Relaxed point defects in Ga3AsTe2Se (Cm)

Each is one defect in a periodic cell, named by the atoms that it adds and removes. Nearby atoms may have rearranged, and its site needn't be the most stable one. Unless it was free, the lattice is the bulk crystal's, which may come from another functional.

Co in place of one Ga atom (As8CoGa23Se8Te16, charge +2, atomic moments summing to 1.8 μB), loosely relaxed in r2SCAN+rVV10:
56
Lattice="1.0941 8.1309 -6.988 1.0941 -8.1309 -6.988 -13.3613 0 0.0498" pbc="T T T"
Se -9.125 -0.026 -13.509
Te 0.763 -0.002 -11.801
Te -6.006 -2.03 -11.7
Te -6.007 2.022 -11.698
Ga 1.431 -2.027 -10.272
Ga 1.429 2.024 -10.271
Ga -5.214 -4.08 -10.234
Ga -5.189 -0.002 -10.222
Ga -5.211 4.075 -10.235
Te -2.595 -4.065 -10.09
Te -9.311 -2.032 -10.087
Te -2.57 0.001 -10.12
Te -9.314 2.024 -10.089
Te -2.592 4.068 -10.085
Ga -8.875 -4.079 -8.464
Ga -8.87 4.072 -8.466
Ga -2.187 -6.102 -8.418
Ga -2.148 -2.027 -8.441
Ga -8.896 -0.001 -8.427
Ga -2.145 2.028 -8.44
Ga -2.182 6.108 -8.414
As 0.297 -6.152 -8.083
As -6.413 -4.065 -8.112
As 0.307 -2.038 -8.108
As -6.427 -0.004 -8.117
As 0.309 2.038 -8.104
As -6.408 4.055 -8.111
As 0.304 6.159 -8.076
Ga -5.621 -2.027 -6.952
Ga -5.635 -6.1 -6.944
Ga -12.263 -4.083 -6.891
Ga -12.245 0 -6.881
Ga -5.622 2.018 -6.948
Ga -12.263 4.082 -6.886
Ga -5.631 6.092 -6.945
Se -3.342 -6.054 -6.361
Se -9.969 -4.25 -6.385
Se -3.323 -1.961 -6.385
Se -3.322 1.979 -6.385
Se -9.967 4.255 -6.386
Se -3.339 6.085 -6.358
Se -9.963 0.006 -6.337
Te -0.426 -0.006 -4.753
Te -0.428 -4.067 -4.749
Te -7.107 -2.045 -4.732
Te -7.11 2.034 -4.728
Te -0.428 4.06 -4.746
Ga 0.351 -2.028 -3.257
Ga -6.336 -0.005 -3.253
Ga 0.35 2.019 -3.258
Te -10.394 -2.054 -3.173
Te -10.395 2.039 -3.164
Te -3.716 0.001 -3.084
Ga -9.988 -0.01 -1.541
As -7.532 -0.005 -1.12
Co -0.125 0.005 -0.021

Co in place of one Ga atom (As8CoGa23Se8Te16, charge -2, atomic moments summing to 1.9 μB), loosely relaxed in r2SCAN+rVV10:
56
Lattice="1.0941 8.1309 -6.988 1.0941 -8.1309 -6.988 -13.3613 0 0.0498" pbc="T T T"
Ga 2.185 0 -13.959
Se -8.897 0.004 -13.357
Te -5.947 -1.95 -11.689
Te 0.669 -0.004 -11.748
Te -5.945 1.936 -11.687
Ga -5.261 -4.01 -10.282
Ga -5.265 4.005 -10.288
Ga 1.462 -2.025 -10.249
Co -5.238 -0.007 -10.211
Te -2.698 -0.004 -10.16
Ga 1.457 2.025 -10.25
Te -2.636 -4.071 -10.095
Te -9.295 -2.025 -10.07
Te -9.301 2.021 -10.073
Te -2.64 4.06 -10.101
Ga -2.251 -1.954 -8.493
Ga -2.253 1.952 -8.496
Ga -2.221 -6.084 -8.443
Ga -8.835 -4.056 -8.413
Ga -8.826 0.002 -8.367
Ga -8.837 4.056 -8.416
Ga -2.222 6.079 -8.447
As -6.388 0.002 -8.187
As 0.255 -6.101 -8.127
As -6.388 -4.037 -8.106
As 0.237 -2.034 -8.135
As 0.237 2.032 -8.134
As -6.391 4.039 -8.112
As 0.254 6.096 -8.126
Ga 1.089 -4.056 -6.987
Ga -5.617 -1.961 -6.969
Ga 1.069 0.001 -6.995
Ga -5.62 1.97 -6.97
Ga 1.09 4.057 -6.986
Ga -5.631 -6.06 -6.897
Ga -5.632 6.059 -6.901
Se -3.319 -6.111 -6.384
Se -9.995 -4.091 -6.368
Se -3.327 -2.052 -6.402
Se -3.329 2.056 -6.405
Se -9.993 4.098 -6.369
Se -3.32 6.111 -6.387
Se -10.027 0.003 -6.348
Te -0.413 -4.067 -4.753
Te -0.413 4.065 -4.753
Te -7.095 -2.033 -4.723
Te -0.426 -0.002 -4.75
Te -7.097 2.03 -4.719
Ga 0.361 -2.032 -3.265
Ga 0.363 2.033 -3.265
Ga -6.345 0 -3.241
Te -10.393 -2.035 -3.088
Te -3.726 -0.003 -3.111
Te -10.39 2.033 -3.087
Ga -9.927 0 -1.423
As -7.482 -0.002 -1.091

Co in place of one Ga atom (As8CoGa23Se8Te16, charge -1, atomic moments summing to 2.6 μB), loosely relaxed in r2SCAN+rVV10:
56
Lattice="1.0941 8.1309 -6.988 1.0941 -8.1309 -6.988 -13.3613 0 0.0498" pbc="T T T"
Ga 2.169 0.001 -13.957
Se -8.914 0.004 -13.341
Te -5.962 -2.002 -11.698
Te 0.657 -0.003 -11.745
Te -5.967 1.999 -11.7
Ga -5.253 -4.054 -10.257
Ga 1.449 -2.028 -10.255
Co -5.197 0.002 -10.307
Ga 1.449 2.026 -10.256
Ga -5.25 4.05 -10.259
Te -2.636 -4.07 -10.1
Te -9.31 -2.034 -10.081
Te -2.676 0 -10.064
Te -9.31 2.026 -10.078
Te -2.633 4.067 -10.097
Ga -2.221 -6.092 -8.439
Ga -8.869 -4.062 -8.422
Ga -2.228 -2.017 -8.443
Ga -8.821 -0.002 -8.4
Ga -2.225 2.019 -8.441
Ga -8.866 4.06 -8.421
Ga -2.219 6.094 -8.437
As -6.356 -0.004 -8.246
As 0.251 -6.098 -8.125
As -6.414 -4.058 -8.105
As 0.252 -2.035 -8.127
As 0.255 2.033 -8.125
As -6.411 4.049 -8.106
As 0.253 6.095 -8.123
Ga 1.091 -4.064 -6.98
Ga -5.609 -1.983 -6.987
Ga 1.092 0 -6.989
Ga -5.608 1.976 -6.985
Ga -5.616 -6.082 -6.926
Ga -12.267 4.065 -6.928
Ga -5.617 6.076 -6.929
Se -3.321 -6.103 -6.375
Se -9.993 -4.089 -6.36
Se -3.332 -2.059 -6.375
Se -9.995 0 -6.363
Se -3.331 2.07 -6.373
Se -9.989 4.095 -6.359
Se -3.322 6.117 -6.375
Te -0.409 -4.069 -4.756
Te -0.412 -0.002 -4.756
Te -0.412 4.064 -4.757
Te -7.096 -2.028 -4.742
Te -7.099 2.021 -4.742
Ga 0.355 -2.032 -3.266
Ga 0.354 2.033 -3.267
Ga -6.341 -0.001 -3.246
Te -10.402 -2.032 -3.089
Te -3.727 -0.002 -3.114
Te -10.402 2.025 -3.091
Ga -9.967 -0.001 -1.418
As -7.509 -0.004 -1.103

Co in place of one Ga atom (As8CoGa23Se8Te16, charge +1, atomic moments summing to 1.2 μB), loosely relaxed in r2SCAN+rVV10:
56
Lattice="1.0941 8.1309 -6.988 1.0941 -8.1309 -6.988 -13.3613 0 0.0498" pbc="T T T"
Se -9.015 -0.031 -13.428
Te 0.783 0.005 -11.781
Te -6.008 -2.034 -11.712
Te -6.006 2 -11.713
Ga 1.44 -2.01 -10.264
Ga 1.444 2.008 -10.261
Ga -5.218 -4.082 -10.238
Ga -5.191 -0.013 -10.226
Ga -5.22 4.056 -10.248
Te -2.613 -4.052 -10.097
Te -9.301 -2.043 -10.077
Te -2.579 -0.001 -10.106
Te -9.298 2.025 -10.078
Te -2.618 4.069 -10.093
Ga -8.862 -4.087 -8.454
Ga -8.863 4.072 -8.459
Ga -2.186 -6.093 -8.44
Ga -2.155 -2.03 -8.434
Ga -8.869 -0.006 -8.427
Ga -2.156 2.039 -8.442
Ga -2.189 6.111 -8.435
As 0.274 -6.162 -8.104
As -6.399 -4.084 -8.104
As 0.309 -2.048 -8.106
As -6.4 -0.013 -8.106
As 0.309 2.049 -8.106
As -6.402 4.05 -8.112
As 0.278 6.167 -8.093
Ga -5.615 -6.132 -6.951
Ga -12.266 -4.11 -6.92
Ga -5.583 -2.043 -6.949
Ga -12.253 0.002 -6.904
Ga -5.587 2.018 -6.947
Ga -12.264 4.11 -6.917
Ga -5.613 6.075 -6.946
Se -3.326 -6.052 -6.383
Se -9.974 -4.23 -6.385
Se -3.3 -2.019 -6.379
Se -9.969 0 -6.352
Se -3.304 2.055 -6.389
Se -9.97 4.22 -6.383
Se -3.328 6.176 -6.379
Te -0.416 -0.007 -4.758
Te -0.388 4.08 -4.751
Te -0.383 -4.076 -4.746
Te -7.1 -2.053 -4.743
Te -7.095 2.027 -4.733
Ga 0.338 -2.027 -3.252
Ga -6.328 -0.016 -3.259
Ga 0.337 2.023 -3.259
Te -10.405 -2.049 -3.152
Te -3.716 0.01 -3.105
Te -10.404 2.033 -3.146
Ga -9.982 -0.014 -1.505
As -7.526 -0.026 -1.13
Co -0.042 0.006 -0.019

Bi in place of one Te atom (As8BiGa24Se8Te15, charge +1), loosely relaxed in r2SCAN+rVV10:
56
Lattice="1.0941 8.1309 -6.988 1.0941 -8.1309 -6.988 -13.3613 0 0.0498" pbc="T T T"
Ga 2.13 -0.037 -13.916
Se -8.95 -0.005 -13.286
Te -6.041 -2.062 -11.782
Te -5.997 2.022 -11.773
Te 0.549 -0.012 -11.682
Ga -5.224 -4.085 -10.327
Ga 1.475 -2.05 -10.287
Ga -5.293 -0.019 -10.299
Ga -5.206 4.031 -10.274
Ga 1.364 2.042 -10.239
Te -9.294 -2.014 -10.103
Te -9.385 2.049 -10.096
Te -2.602 4.025 -10.05
Bi -2.695 -0.202 -9.626
Ga -2.154 -6.163 -8.481
Ga -1.867 -2.651 -8.477
Ga -8.854 -4.037 -8.44
Ga -9.004 0.031 -8.427
Ga -8.883 4.073 -8.435
Ga -2.197 6.054 -8.374
Ga -2.209 2.108 -8.276
As -6.374 -4.067 -8.172
As -6.553 0.068 -8.194
As -6.414 4.075 -8.154
As 0.298 -6.123 -8.101
As 0.457 -2.148 -8.07
As 0.258 2.047 -8.059
As 0.273 6.058 -8.097
Ga -5.683 -1.956 -7.127
Se -3.289 -1.351 -7.068
Ga -5.562 -6.083 -6.974
Ga -5.683 2.044 -6.972
Ga -5.601 6.098 -6.97
Ga 1.043 0.004 -6.913
Ga -12.206 4.052 -6.892
Ga -12.125 -4.163 -6.839
Se -3.279 -5.775 -6.45
Se -9.848 -4.115 -6.318
Se -10.04 -0.036 -6.332
Se -9.935 4.068 -6.344
Se -3.341 6.131 -6.323
Se -3.433 2.062 -6.25
Te -0.4 -4.034 -4.769
Te -6.988 -2.05 -4.795
Te -7.173 1.999 -4.751
Te -0.374 4.034 -4.752
Te -0.46 -0.018 -4.71
Te -3.675 3.866 -3.35
Ga -6.344 -0.002 -3.265
Ga 0.385 -2.029 -3.243
Ga 0.384 2.012 -3.248
Te -10.366 -2.001 -3.072
Te -3.734 -0.09 -3.075
Te -10.381 2.023 -3.069
Ga -9.994 0.019 -1.364
As -7.501 0.009 -1.114

Bi in place of one Te atom (As8BiGa24Se8Te15, atomic moments summing to 0.7 μB), relaxed in r2SCAN+rVV10:
56
Lattice="1.0941 8.1309 -6.988 1.0941 -8.1309 -6.988 -13.3613 0 0.0498" pbc="T T T"
Se -8.868 0.016 -13.363
Te -6.067 -2.053 -11.747
Te 0.757 0.002 -11.739
Te -6.068 2.055 -11.743
Bi -2.506 0.002 -10.485
Ga -5.237 -4.054 -10.266
Ga -5.179 -0.002 -10.273
Ga -5.229 4.056 -10.26
Ga 1.464 -2.043 -10.234
Ga 1.466 2.048 -10.23
Te -2.633 -4.068 -10.102
Te -9.296 -2.028 -10.062
Te -9.294 2.034 -10.058
Te -2.626 4.075 -10.095
Ga -2.212 -1.904 -8.526
Ga -2.217 1.895 -8.527
Ga -2.196 -6.079 -8.429
Ga -8.88 -4.064 -8.412
Ga -8.882 0.003 -8.386
Ga -8.877 4.071 -8.403
Ga -2.197 6.091 -8.434
As 0.269 -6.095 -8.115
As -6.415 -4.063 -8.12
As 0.258 -2.032 -8.117
As -6.423 0.001 -8.143
As 0.256 2.036 -8.116
As -6.411 4.061 -8.117
As 0.269 6.099 -8.117
Ga 1.087 -4.056 -6.963
Ga -5.611 -2.015 -6.969
Ga 1.092 0.004 -6.974
Ga -5.601 2.016 -6.967
Ga 1.087 4.059 -6.966
Ga -12.238 -8.129 -6.938
Ga -5.633 -6.084 -6.935
Ga -5.629 6.088 -6.938
Se -3.336 -6.016 -6.367
Se -3.315 -1.991 -6.425
Se -3.309 2.001 -6.421
Se -3.334 6.074 -6.375
Se -9.997 -4.062 -6.347
Se -9.997 0.002 -6.325
Se -10 4.086 -6.343
Te -0.425 4.072 -4.752
Te -0.421 -4.07 -4.747
Te -7.092 -2.024 -4.734
Te -0.421 -0.001 -4.747
Te -7.096 2.02 -4.739
Ga 0.352 -2.032 -3.271
Ga -6.311 0.004 -3.253
Ga 0.345 2.039 -3.274
Te -10.398 -2.043 -3.096
Te -3.703 0.007 -3.098
Te -10.404 2.045 -3.1
Ga -9.957 0.005 -1.457
As -7.499 0.002 -1.12

Bi in place of one Te atom (As16BiGa48Se16Te31, charge -1), relaxed in r2SCAN+rVV10:
112
Lattice="14.4554 0 -7.0378 0 16.2618 0 12.2672 8.1309 6.9382" pbc="T T T"
Ga 14.459 4.076 -7.032
Ga 14.446 16.256 -7.028
Te 12.929 4.05 -4.824
Te 12.927 8.112 -4.834
Te 12.93 12.176 -4.828
Te 12.929 16.244 -4.816
Ga 20.386 8.114 -3.361
Ga 20.392 12.189 -3.368
Ga 20.469 16.246 -3.376
Ga 20.388 20.299 -3.371
Ga 7.017 4.056 -3.313
Ga 13.695 6.088 -3.332
Ga 7.018 8.113 -3.319
Ga 13.697 10.143 -3.336
Ga 7.018 12.17 -3.318
Ga 13.7 14.206 -3.331
Ga 7.011 16.246 -3.301
Ga 13.699 18.285 -3.327
Te 9.626 4.07 -3.163
Te 16.303 6.101 -3.17
Te 9.63 8.13 -3.182
Te 16.305 10.164 -3.173
Te 9.629 12.189 -3.176
Te 16.307 14.232 -3.167
Te 16.306 18.295 -3.166
Te 9.618 16.261 -3.142
Ga 23.365 14.364 -1.614
Ga 23.356 18.16 -1.602
Ga 3.384 4.074 -1.46
Ga 10.046 6.111 -1.498
Ga 3.386 8.132 -1.457
Ga 16.735 8.134 -1.508
Ga 10.047 10.153 -1.502
Ga 23.395 10.166 -1.528
Ga 3.386 12.195 -1.451
Ga 16.746 12.196 -1.508
Ga 10.044 14.213 -1.492
Ga 3.377 16.263 -1.46
Ga 16.761 16.262 -1.502
Ga 10.048 18.303 -1.489
Ga 16.745 20.331 -1.505
Ga 23.396 22.354 -1.529
As 19.217 16.256 -1.253
As 5.852 4.064 -1.167
As 12.519 6.095 -1.189
As 5.856 8.127 -1.17
As 19.202 8.127 -1.218
As 12.521 10.159 -1.193
As 5.856 12.192 -1.17
As 19.21 12.197 -1.22
As 12.521 14.221 -1.191
As 5.846 16.258 -1.157
As 12.522 18.29 -1.187
As 19.209 20.317 -1.22
Ga 20.027 10.164 -0.06
Ga 20.051 14.245 -0.074
Ga 20.049 18.272 -0.071
Ga 20.028 22.354 -0.061
Ga 6.674 6.099 -0.002
Ga 13.351 8.129 -0.03
Ga 6.674 10.16 -0.003
Ga 0.008 12.173 0.003
Ga 13.352 12.192 -0.027
Ga 6.655 14.222 0.016
Ga 13.375 16.256 -0.046
Ga 6.655 18.298 0.017
Ga 13.351 20.326 -0.025
Se 22.297 10.173 0.549
Se 22.317 14.229 0.511
Se 22.314 18.39 0.521
Se 22.299 22.443 0.546
Se 2.277 4.109 0.606
Se 8.955 6.158 0.576
Se 2.28 8.184 0.608
Se 15.627 8.181 0.561
Se 8.956 10.211 0.571
Se 15.629 12.242 0.557
Se 2.279 12.268 0.613
Se 8.946 14.266 0.582
Se 2.267 16.31 0.607
Se 15.642 16.309 0.558
Se 8.945 18.37 0.581
Se 15.628 20.382 0.56
Te 18.502 10.146 2.145
Te 18.51 14.212 2.127
Te 18.505 18.273 2.127
Te 18.503 22.342 2.144
Te 5.142 6.083 2.192
Te 11.828 8.115 2.174
Te 5.144 10.142 2.193
Te 11.83 12.185 2.177
Te 5.103 14.198 2.184
Te 11.891 16.24 2.172
Te 5.103 18.286 2.183
Te 11.829 20.306 2.178
Bi 8.667 16.263 3.533
Ga 12.594 10.152 3.671
Ga 12.611 14.205 3.697
Ga 12.604 18.285 3.693
Ga 12.595 22.345 3.671
Te 15.205 10.167 3.815
Te 15.222 14.232 3.81
Te 15.216 18.299 3.819
Te 15.206 22.359 3.817
Te 8.533 8.13 3.85
Te 8.534 12.175 3.863
Te 8.53 20.345 3.864
As 11.418 10.162 5.811
As 11.403 14.217 5.812
As 11.401 18.292 5.811
As 11.418 22.348 5.81
Ga 12.273 16.257 6.928

Cr in place of one Ga atom (As8CrGa23Se8Te16, charge +3, atomic moments summing to 3.2 μB), loosely relaxed in r2SCAN+rVV10:
56
Lattice="1.0941 8.1309 -6.988 1.0941 -8.1309 -6.988 -13.3613 0 0.0498" pbc="T T T"
Cr -11.165 -0.003 -13.9
Se -8.958 -0.001 -13.365
Te -6.059 -2.051 -11.76
Te 0.674 -0.008 -11.826
Te -6.058 2.037 -11.762
Ga -5.248 -4.059 -10.254
Ga 1.421 -2.064 -10.285
Ga -5.245 -0.003 -10.313
Ga 1.414 2.055 -10.291
Ga -5.261 4.059 -10.263
Te -9.328 -2.045 -10.158
Te -2.613 -0.011 -10.242
Te -9.331 2.042 -10.195
Te -2.633 -4.069 -10.078
Te -2.644 4.074 -10.111
Ga -8.863 0.012 -8.563
Ga -2.208 -1.978 -8.51
Ga -2.223 1.984 -8.545
Ga -2.19 -6.067 -8.379
Ga -8.852 -3.984 -8.392
Ga -8.863 3.97 -8.421
Ga -2.193 6.055 -8.389
As -6.425 -0.003 -8.169
As 0.216 2 -8.162
As -6.39 -4.043 -8.1
As 0.237 -2.011 -8.15
As -6.408 4.034 -8.11
As 0.307 -6.079 -8.039
As 0.303 6.07 -8.037
Ga -5.621 -2.001 -6.957
Ga 1.041 0.001 -6.983
Ga -5.626 2.001 -6.967
Ga -5.584 -6.07 -6.927
Ga 1.076 -4 -6.925
Ga 1.052 3.98 -6.931
Ga -5.599 6.06 -6.933
Se -3.32 -1.723 -6.424
Se -9.983 0.1 -6.447
Se -3.317 1.806 -6.44
Se -10.011 3.641 -6.365
Se -3.312 -5.951 -6.318
Se -9.999 -3.682 -6.345
Se -3.324 5.891 -6.334
Te -0.46 -4.017 -4.741
Te -7.084 -2.008 -4.727
Te -0.357 -0.004 -4.696
Te -7.063 2.006 -4.719
Te -0.454 4.003 -4.73
Ga 0.385 -2.041 -3.217
Ga -6.274 -0.006 -3.238
Ga 0.394 2.028 -3.211
Te -10.374 -2.062 -3.003
Te -3.669 -0.004 -3.015
Te -10.363 2.062 -3
Ga -9.865 0.001 -1.442
As -7.424 -0.003 -1.085

Cr in place of one Ga atom (As8CrGa23Se8Te16, charge +1, atomic moments summing to 1.9 μB), loosely relaxed in r2SCAN+rVV10:
56
Lattice="1.0941 8.1309 -6.988 1.0941 -8.1309 -6.988 -13.3613 0 0.0498" pbc="T T T"
Se -9.032 -0.022 -13.465
Te 0.701 -0.004 -11.784
Te -6.012 -2.023 -11.724
Te -6.011 2.018 -11.725
Ga 1.448 -2.072 -10.261
Ga -5.195 0 -10.254
Ga 1.443 2.064 -10.259
Ga -5.238 -4.072 -10.248
Ga -5.236 4.071 -10.249
Te -2.625 -4.07 -10.105
Te -9.307 -2.033 -10.082
Te -2.571 -0.002 -10.117
Te -9.311 2.023 -10.083
Te -2.623 4.066 -10.102
Ga -2.233 -6.092 -8.43
Ga -8.87 -4.063 -8.424
Ga -2.207 -2.034 -8.438
Ga -8.863 -0.001 -8.418
Ga -2.207 2.035 -8.437
Ga -8.868 4.058 -8.428
Ga -2.233 6.095 -8.428
As 0.255 -6.078 -8.08
As -6.411 -4.057 -8.111
As 0.264 -2.017 -8.127
As -6.392 -0.002 -8.119
As 0.263 2.015 -8.123
As -6.409 4.054 -8.111
As 0.253 6.081 -8.074
Ga -5.603 -6.084 -6.952
Ga -5.577 -2.027 -6.956
Ga -5.578 2.028 -6.954
Ga -5.605 6.085 -6.951
Ga -12.258 -4.027 -6.9
Ga -12.247 -0.001 -6.912
Ga -12.258 4.025 -6.897
Se -3.329 -6.09 -6.361
Se -9.977 -4.149 -6.357
Se -3.305 -2.021 -6.373
Se -3.306 2.025 -6.372
Se -9.975 4.151 -6.359
Se -3.331 6.101 -6.36
Se -9.971 0.005 -6.349
Te -0.431 -4.048 -4.752
Te -0.433 4.039 -4.753
Te -7.099 -2.037 -4.746
Te -0.415 -0.003 -4.747
Te -7.102 2.032 -4.745
Ga -6.325 0 -3.271
Ga 0.358 -2.023 -3.248
Ga 0.356 2.018 -3.249
Te -10.393 -2.057 -3.135
Te -3.716 -0.003 -3.106
Te -10.395 2.049 -3.13
Ga -9.922 -0.004 -1.543
As -7.49 -0.002 -1.118
Cr -0.076 0.002 -0.011

Cr in place of one Ga atom (As8CrGa23Se8Te16, charge -1, atomic moments summing to 3.2 μB), relaxed in r2SCAN+rVV10:
56
Lattice="1.0941 8.1309 -6.988 1.0941 -8.1309 -6.988 -13.3613 0 0.0498" pbc="T T T"
Se -8.709 0.013 -13.249
Te -6.022 -2.041 -11.745
Te 0.717 -0.004 -11.734
Te -6.02 2.039 -11.741
Ga -5.239 -4.056 -10.256
Ga 1.416 -2.005 -10.254
Ga -5.241 0 -10.262
Ga 1.416 2 -10.251
Ga -5.233 4.056 -10.253
Te -2.638 -4.062 -10.125
Te -9.323 -2.041 -10.062
Te -2.629 -0.003 -10.146
Te -9.321 2.035 -10.061
Te -2.632 4.057 -10.122
Ga -2.185 -6.083 -8.456
Ga -2.198 -2.024 -8.465
Ga -2.197 2.023 -8.463
Ga -2.183 6.083 -8.452
Ga -8.897 -4.071 -8.41
Ga -8.891 -0.001 -8.417
Ga -8.898 4.069 -8.409
As 0.247 -6.145 -8.115
As -6.426 -4.068 -8.118
As 0.256 -2.04 -8.109
As -6.426 -0.002 -8.12
As 0.257 2.036 -8.105
As -6.426 4.064 -8.118
As 0.247 6.142 -8.11
Ga -5.592 -6.102 -6.972
Ga 1.057 -4.106 -6.993
Ga -5.602 -2.034 -6.968
Ga 1.075 -0.002 -6.961
Ga -5.602 2.035 -6.969
Ga 1.057 4.103 -6.987
Ga -5.591 6.101 -6.972
Se -3.321 -6.082 -6.4
Se -10.019 -4.068 -6.353
Se -3.323 -2.018 -6.406
Se -10.002 -0.001 -6.353
Se -3.323 2.022 -6.405
Se -10.018 4.071 -6.35
Se -3.32 6.084 -6.397
Te -0.416 -4.088 -4.755
Te -0.415 4.073 -4.75
Te -7.099 -2.037 -4.744
Te -0.407 -0.007 -4.748
Te -7.098 2.029 -4.745
Ga -6.287 -0.002 -3.28
Ga 0.317 -2.053 -3.249
Ga 0.322 2.042 -3.249
Te -10.421 -2.025 -3.071
Te -3.698 -0.003 -3.127
Te -10.417 2.017 -3.072
Ga -9.95 -0.002 -1.402
As -7.47 -0.003 -1.158
Cr -13.168 0.002 0.047

Cr in place of one Ga atom (As8CrGa23Se8Te16, charge -3, atomic moments summing to 3.3 μB), relaxed in r2SCAN+rVV10:
56
Lattice="1.0941 8.1309 -6.988 1.0941 -8.1309 -6.988 -13.3613 0 0.0498" pbc="T T T"
Se -8.854 0.012 -13.351
Te -6.081 2.065 -11.858
Te -6.062 -2.061 -11.834
Te 0.709 -0.004 -11.771
Ga -5.26 -3.985 -10.33
Ga 1.443 -2.023 -10.254
Cr -5.23 0.021 -10.345
Ga 1.439 2.022 -10.252
Ga -5.271 3.977 -10.335
Te -2.639 -4.056 -10.074
Te -2.552 -0.002 -10.092
Te -2.647 4.034 -10.079
Te -9.311 -1.995 -10.015
Te -9.316 2 -10.007
Ga -2.215 -6.081 -8.427
Ga -8.833 -4.051 -8.402
Ga -2.228 -1.982 -8.439
Ga -2.228 1.977 -8.436
Ga -8.832 4.056 -8.394
Ga -2.211 6.067 -8.439
Ga -8.835 0.002 -8.27
As 0.255 -6.091 -8.11
As -6.379 -4.014 -8.149
As 0.246 -2.045 -8.113
As -6.406 -0.004 -8.148
As 0.248 2.038 -8.108
As -6.378 4.012 -8.146
As 0.259 6.078 -8.115
Ga -5.623 -6.048 -6.972
Ga -5.622 -1.964 -6.962
Ga 1.066 -0.003 -6.99
Ga -5.626 1.962 -6.962
Ga -5.622 6.047 -6.965
Ga -12.265 -4.054 -6.944
Ga -12.261 4.049 -6.941
Se -3.332 -6.112 -6.372
Se -9.992 -4.061 -6.353
Se -3.33 -2.051 -6.365
Se -3.333 2.055 -6.365
Se -3.326 6.104 -6.383
Se -10.05 0.01 -6.262
Se -9.99 4.098 -6.346
Te -0.406 -4.075 -4.753
Te -7.095 -2.031 -4.717
Te -0.433 -0.004 -4.739
Te -7.093 2.028 -4.713
Te -0.408 4.066 -4.75
Ga 0.344 -2.039 -3.272
Ga -6.333 -0.002 -3.273
Ga 0.339 2.035 -3.269
Te -10.405 -2.045 -3.075
Te -3.719 -0.006 -3.098
Te -10.409 2.039 -3.071
Ga -9.912 -0.002 -1.43
As -7.466 -0.003 -1.125
Ga -13.322 -0.004 0.029

Cr in place of one Ga atom (As8CrGa23Se8Te16, charge -2, atomic moments summing to 3.8 μB), relaxed in r2SCAN+rVV10:
56
Lattice="1.0941 8.1309 -6.988 1.0941 -8.1309 -6.988 -13.3613 0 0.0498" pbc="T T T"
Ga -11.158 -0.001 -13.91
Se -8.876 0.005 -13.377
Te -6.068 -2.11 -11.829
Te 0.694 -0.005 -11.754
Te -6.064 2.098 -11.832
Cr -5.226 -0.005 -10.378
Ga -5.253 -4.014 -10.307
Ga -5.253 4.008 -10.31
Ga 1.453 -2.028 -10.236
Ga 1.452 2.025 -10.236
Te -2.632 -4.05 -10.082
Te -2.548 -0.002 -10.093
Te -2.632 4.043 -10.084
Te -9.309 -2 -10.029
Te -9.309 1.998 -10.03
Ga -2.219 -6.083 -8.438
Ga -8.832 -4.055 -8.412
Ga -2.239 -1.977 -8.437
Ga -2.24 1.977 -8.437
Ga -8.833 4.058 -8.413
Ga -2.22 6.081 -8.438
Ga -8.83 0.002 -8.29
As -6.399 -0.001 -8.169
As 0.257 -6.098 -8.118
As -6.378 -4.02 -8.142
As 0.246 -2.044 -8.109
As 0.245 2.04 -8.109
As -6.378 4.021 -8.145
As 0.256 6.094 -8.118
Ga -5.629 -1.956 -6.961
Ga 1.059 0 -6.97
Ga -5.63 1.959 -6.962
Ga -5.623 -6.046 -6.948
Ga -12.259 -4.06 -6.928
Ga -12.259 4.059 -6.928
Ga -5.624 6.047 -6.946
Se -3.329 -6.114 -6.381
Se -9.987 -4.103 -6.363
Se -3.343 -2.062 -6.366
Se -3.343 2.065 -6.366
Se -9.987 4.115 -6.364
Se -3.33 6.117 -6.381
Se -10.052 0.006 -6.285
Te -0.408 -4.075 -4.75
Te -0.411 4.068 -4.751
Te -7.093 -2.023 -4.712
Te -0.441 -0.002 -4.737
Te -7.093 2.015 -4.71
Ga 0.354 -2.036 -3.261
Ga -6.329 -0.003 -3.251
Ga 0.356 2.035 -3.261
Te -10.399 -2.047 -3.099
Te -3.717 -0.004 -3.105
Te -10.397 2.046 -3.099
Ga -9.92 0.001 -1.451
As -7.475 -0.002 -1.108

Cr in place of one Ga atom (As8CrGa23Se8Te16, atomic moments summing to 2.6 μB), loosely relaxed in r2SCAN+rVV10:
56
Lattice="1.0941 8.1309 -6.988 1.0941 -8.1309 -6.988 -13.3613 0 0.0498" pbc="T T T"
Cr 2.149 0.005 -13.855
Se -8.925 -0.008 -13.557
Te -6.023 -2.026 -11.746
Te 0.595 -0.004 -11.659
Te -6.024 2.022 -11.745
Ga -5.238 -4.06 -10.258
Ga -5.234 4.059 -10.257
Ga 1.428 -2.037 -10.24
Ga -5.255 0 -10.24
Ga 1.426 2.033 -10.239
Te -2.629 -4.066 -10.109
Te -9.32 -2.029 -10.075
Te -2.656 -0.001 -10.116
Te -9.321 2.021 -10.077
Te -2.624 4.063 -10.103
Ga -2.192 -6.085 -8.429
Ga -8.878 -4.071 -8.433
Ga -2.203 -2.027 -8.449
Ga -8.893 0 -8.409
Ga -2.202 2.028 -8.445
Ga -8.877 4.064 -8.433
Ga -2.187 6.09 -8.426
As 0.274 -6.12 -8.09
As -6.415 -4.066 -8.119
As 0.259 -2.037 -8.102
As -6.431 -0.002 -8.104
As 0.26 2.035 -8.098
As -6.413 4.062 -8.118
As 0.278 6.122 -8.083
Ga -5.585 -6.092 -6.962
Ga 1.083 -4.073 -6.959
Ga -5.589 -2.032 -6.963
Ga 1.084 -0.001 -6.957
Ga -5.591 2.032 -6.963
Ga 1.085 4.071 -6.954
Ga -5.581 6.091 -6.961
Se -3.316 -6.08 -6.37
Se -9.987 -4.115 -6.368
Se -3.316 -2.017 -6.388
Se -3.318 2.024 -6.386
Se -9.984 4.113 -6.365
Se -3.312 6.089 -6.367
Se -9.998 -0.002 -6.343
Te -0.414 -4.065 -4.737
Te -7.088 -2.032 -4.741
Te -0.413 -0.005 -4.746
Te -7.091 2.026 -4.742
Te -0.413 4.058 -4.735
Ga -6.274 0 -3.28
Te -10.389 -2.072 -3.159
Ga 0.352 -2.029 -3.242
Ga 0.353 2.023 -3.243
Te -10.387 2.059 -3.159
Te -3.682 -0.001 -3.105
Ga -9.871 -0.007 -1.588
As -7.447 -0.004 -1.149
